Relaxed structures: P63/mmc MnTe(11-20) on P63mc CdSe(10-10)

2 cells of MnTe(11-20) on 3 of CdSe(10-10), with [1-100] along [0001]; the film is strained by −1.1% and −1.2% in the plane and +1.0% along its normal. The learned potential PET-MAD placed the film on the substrate, for up to three pairs of terminations. DFT then relaxed up to 6 Å on each side of the interface, with the rest of the substrate held and the rest of the film rigid, and the same atoms of each slab alone.

The strained slab of P63/mmc MnTe(11-20) alone (44 Mn and 44 Te atoms), relaxed in r2SCAN+rVV10:
88
Lattice="0 7.0487 0 -12.9854 0 0 0 0 35.84" pbc="T T F"
Te -8.657 2.672 7.159
Te -2.164 2.672 7.159
Te -11.902 5.492 7.158
Te -5.41 5.492 7.158
Mn -10.28 0.558 7.853
Mn -7.034 0.557 7.852
Mn -3.787 0.558 7.853
Mn -0.541 0.557 7.852
Mn -10.279 4.081 9.195
Mn -7.031 4.083 9.191
Mn -3.786 4.081 9.195
Mn -0.539 4.083 9.191
Te -11.904 1.827 9.651
Te -5.411 1.827 9.651
Te -8.657 6.336 9.65
Te -2.164 6.336 9.65
Te -8.657 2.906 11.6
Te -2.165 2.906 11.6
Te -11.903 5.255 11.599
Te -5.411 5.255 11.599
Mn -10.281 0.556 11.748
Mn -7.034 0.556 11.748
Mn -3.788 0.556 11.748
Mn -0.541 0.556 11.748
Te -11.904 1.721 13.768
Te -5.411 1.721 13.768
Mn -10.279 4.08 13.767
Mn -7.035 4.081 13.768
Mn -3.787 4.08 13.767
Mn -0.542 4.081 13.768
Te -8.657 6.44 13.768
Te -2.164 6.44 13.768
Mn -10.279 0.556 15.843
Mn -7.035 0.557 15.844
Mn -3.787 0.556 15.843
Mn -0.542 0.557 15.844
Te -8.657 2.916 15.844
Te -2.164 2.916 15.844
Te -11.904 5.245 15.844
Te -5.411 5.245 15.844
Te -11.904 1.721 17.92
Te -5.411 1.721 17.92
Mn -10.279 4.08 17.919
Mn -7.035 4.081 17.92
Mn -3.787 4.08 17.919
Mn -0.542 4.081 17.92
Te -8.657 6.44 17.92
Te -2.164 6.44 17.92
Mn -10.279 0.556 19.995
Mn -7.035 0.557 19.996
Mn -3.787 0.556 19.995
Mn -0.542 0.557 19.996
Te -8.657 2.916 19.996
Te -2.164 2.916 19.996
Te -11.904 5.245 19.996
Te -5.411 5.245 19.996
Te -11.904 1.721 22.072
Te -5.411 1.721 22.072
Mn -10.279 4.08 22.072
Mn -7.035 4.081 22.073
Mn -3.787 4.08 22.072
Mn -0.542 4.081 22.073
Te -8.657 6.44 22.072
Te -2.164 6.44 22.072
Mn -10.283 0.558 24.121
Mn -7.036 0.557 24.123
Mn -3.79 0.558 24.121
Mn -0.544 0.557 24.123
Te -8.657 2.912 24.294
Te -2.164 2.912 24.294
Te -11.902 5.247 24.296
Te -5.41 5.247 24.296
Te -11.902 1.825 26.256
Te -5.41 1.825 26.256
Te -8.657 6.338 26.254
Te -2.165 6.338 26.254
Mn -10.286 4.085 26.697
Mn -7.038 4.08 26.7
Mn -3.793 4.085 26.697
Mn -0.545 4.08 26.7
Mn -10.281 0.556 28.126
Mn -7.037 0.557 28.124
Mn -3.788 0.556 28.126
Mn -0.544 0.557 28.124
Te -8.659 2.699 28.889
Te -2.166 2.699 28.889
Te -11.903 5.465 28.892
Te -5.411 5.465 28.892
